Relaxed point defects in In4AsP3 (Amm2)

Each is one defect in a periodic cell, named by the atoms that it adds and removes. Nearby atoms may have rearranged, and its site needn't be the most stable one. Unless it was free, the lattice is the bulk crystal's, which may come from another functional.

One interstitial H atom (As6HIn24P18, charge +1), loosely relaxed in r2SCAN+rVV10:
49
Lattice="8.391 -4.1958 5.935 8.391 -4.1958 -5.935 8.391 8.3916 0" pbc="T T T"
P 8.374 -2.075 -4.523
P 12.599 -2.087 -4.512
P 12.571 2.096 -4.508
P 16.738 2.075 -4.544
In 10.488 -2.05 -3.106
In 14.688 -2.096 -3.054
In 18.832 2.045 -3.127
In 10.479 2.143 -3.05
In 14.665 2.135 -3.059
In 6.326 -2.164 -2.995
P 10.169 -4.204 -1.738
P 14.746 -4.188 -1.575
As 6.295 0.002 -1.543
As 10.488 0.015 -1.532
As 14.705 0.015 -1.543
As 18.883 -0.007 -1.538
P 10.469 4.196 -1.54
P 14.636 4.172 -1.521
H 11.317 -4.292 -0.939
In 16.843 -4.186 -0.075
In 8.376 4.18 -0.075
In 12.544 4.195 -0.056
In 0.008 0.004 0.001
In 4.207 0.001 0.003
In 8.385 0.001 -0.001
In 12.605 0.029 -0.032
In 16.79 -0.005 0.002
In 20.995 -0.016 -0.029
In 16.666 4.185 0.011
In 13.088 -4.191 0.296
P 8.38 -2.096 1.438
P 16.774 -2.107 1.429
P 8.392 2.103 1.427
P 12.582 2.108 1.428
P 16.785 2.089 1.445
P 12.578 6.289 1.429
P 12.593 -2.043 1.468
P 20.99 2.05 1.479
In 6.276 -2.09 2.891
In 10.467 -2.078 2.906
In 14.707 -2.031 2.929
In 10.487 2.057 2.882
In 14.675 2.055 2.883
In 18.862 2.074 2.918
As 10.5 -4.193 4.41
P 10.52 -0.001 4.383
P 14.677 0.016 4.407
As 14.703 4.187 4.391
In 12.593 0.007 5.879

One interstitial H atom (As6HIn24P18, charge -1), relaxed in r2SCAN+rVV10:
49
Lattice="8.391 -4.1958 5.935 8.391 -4.1958 -5.935 8.391 8.3916 0" pbc="T T T"
In 12.542 -0.009 -5.913
P 8.36 -2.128 -4.494
P 12.552 -2.119 -4.47
P 12.559 2.105 -4.469
P 16.765 2.109 -4.472
In 6.276 -2.077 -3
In 10.451 -2.138 -3.023
In 14.651 -2.149 -3.026
In 10.48 2.118 -2.988
In 18.866 2.146 -3.039
In 14.663 2.157 -3.026
As 14.679 0.002 -1.553
As 6.288 0.162 -1.65
P 10.454 -4.201 -1.52
P 14.655 -4.214 -1.506
As 10.513 -0.018 -1.498
As 18.857 0.017 -1.522
P 10.437 4.207 -1.508
P 14.65 4.224 -1.51
In 8.34 0.012 -0.051
In 8.362 -4.18 -0.036
In 12.543 -4.24 -0.041
In 16.769 -4.234 -0.042
In 4.243 0.02 -0.043
In 16.744 -0.006 0.042
In 20.997 -0.024 -0.034
In 8.373 4.19 0.025
In 12.539 4.22 -0.042
In 12.647 -0.01 0.078
P 12.48 -2.161 1.423
P 4.177 -2.07 1.426
P 8.327 -2.075 1.429
P 16.841 -2.142 1.419
P 12.494 2.14 1.433
P 16.812 2.127 1.429
P 20.979 2.062 1.44
P 8.363 2.075 1.465
H 14.608 -0.036 1.626
In 14.659 -1.76 2.707
In 14.654 1.836 2.77
In 6.252 -2.096 2.926
In 10.419 -2.076 2.894
In 10.445 2.062 2.937
In 18.881 2.063 2.9
As 14.671 4.087 4.316
As 10.477 -4.199 4.417
P 10.478 -0.02 4.42
P 14.656 0.014 4.56
In 16.726 4.174 5.909

One interstitial H atom (As12HIn48P36, atomic moments summing to 0.5 μB), relaxed in r2SCAN+rVV10:
97
Lattice="0 8.3916 -11.8701 0 8.3916 11.8701 12.5864 8.3916 0" pbc="T T T"
P 4.196 10.495 -10.434
P 8.38 14.675 -10.44
In 2.023 10.552 -9.103
In 10.47 14.715 -8.98
P 1.583 8.408 -7.824
As 2.103 12.586 -7.474
As 6.299 12.593 -7.483
As 10.481 12.58 -7.477
P 10.381 16.783 -7.482
H 2.825 8.408 -6.987
In 8.315 16.782 -5.995
In 12.429 16.782 -5.968
In 4.214 12.577 -5.934
In 8.386 12.584 -5.932
In 12.579 12.587 -5.94
In 4.445 8.388 -5.826
P 0.007 6.3 -4.501
P 0.005 10.481 -4.5
P 8.39 10.479 -4.504
P 4.193 14.682 -4.505
P 8.371 14.695 -4.511
P 8.376 18.867 -4.507
P 4.25 6.257 -4.444
P 4.247 10.522 -4.439
In 10.488 10.531 -3.055
In 10.473 14.655 -3.061
In 10.478 18.914 -3.055
In 2.117 6.264 -3.042
In 2.113 10.52 -3.038
In 6.332 10.562 -2.993
In 2.098 14.641 -3.045
In 6.286 14.637 -3.037
As 10.472 8.392 -1.557
P 10.459 12.6 -1.566
P 10.46 20.972 -1.564
P 2.093 4.205 -1.535
As 2.097 8.391 -1.533
As 6.293 8.387 -1.545
P 2.096 12.583 -1.535
P 6.307 12.613 -1.488
As 2.092 16.78 -1.544
As 6.287 16.78 -1.544
As 10.492 16.782 -1.545
In 4.194 4.197 -0.058
In 4.192 12.587 -0.052
In 12.551 12.624 -0.108
In 12.555 20.949 -0.108
In -0.001 8.4 0.006
In 4.199 8.393 0.001
In 8.384 8.389 0.001
In 12.568 8.393 -0.02
In 8.405 12.595 -0.038
In 4.188 16.784 -0.003
In 8.389 16.78 -0.005
In 8.405 20.962 -0.038
P 0 6.288 1.422
P 4.185 6.287 1.429
P 0 10.507 1.429
P 4.188 10.497 1.434
P 8.381 10.491 1.43
P 12.511 10.538 1.351
P 4.19 14.682 1.438
P 8.391 14.686 1.438
P 8.394 18.873 1.441
P 12.517 23.032 1.355
In 2.023 14.644 2.786
In 2.092 6.337 2.891
In 6.282 6.334 2.885
In 6.286 10.447 2.888
In 2.094 10.453 2.895
In 10.473 10.456 2.89
In 6.297 14.722 2.901
In 10.494 14.722 2.887
In 6.3 18.841 2.903
In 10.495 18.834 2.892
P 2.101 8.394 4.399
P 6.244 8.39 4.391
As 2.102 12.597 4.401
As 6.299 12.582 4.39
As 10.483 12.589 4.394
P 6.393 16.78 4.404
P 10.545 16.776 4.393
In 0.023 8.389 5.884
In 4.177 8.387 5.886
In 4.213 12.589 5.938
In 8.388 12.583 5.937
In 12.581 12.582 5.927
In 8.467 16.782 5.877
P 0.006 6.292 7.363
P 0.006 10.485 7.366
P 4.192 10.482 7.365
P 8.393 14.691 7.362
In 2.098 10.533 8.83
In 6.287 10.532 8.831
In 10.49 14.646 8.814
In 6.336 14.606 8.873
P 6.311 12.557 10.378
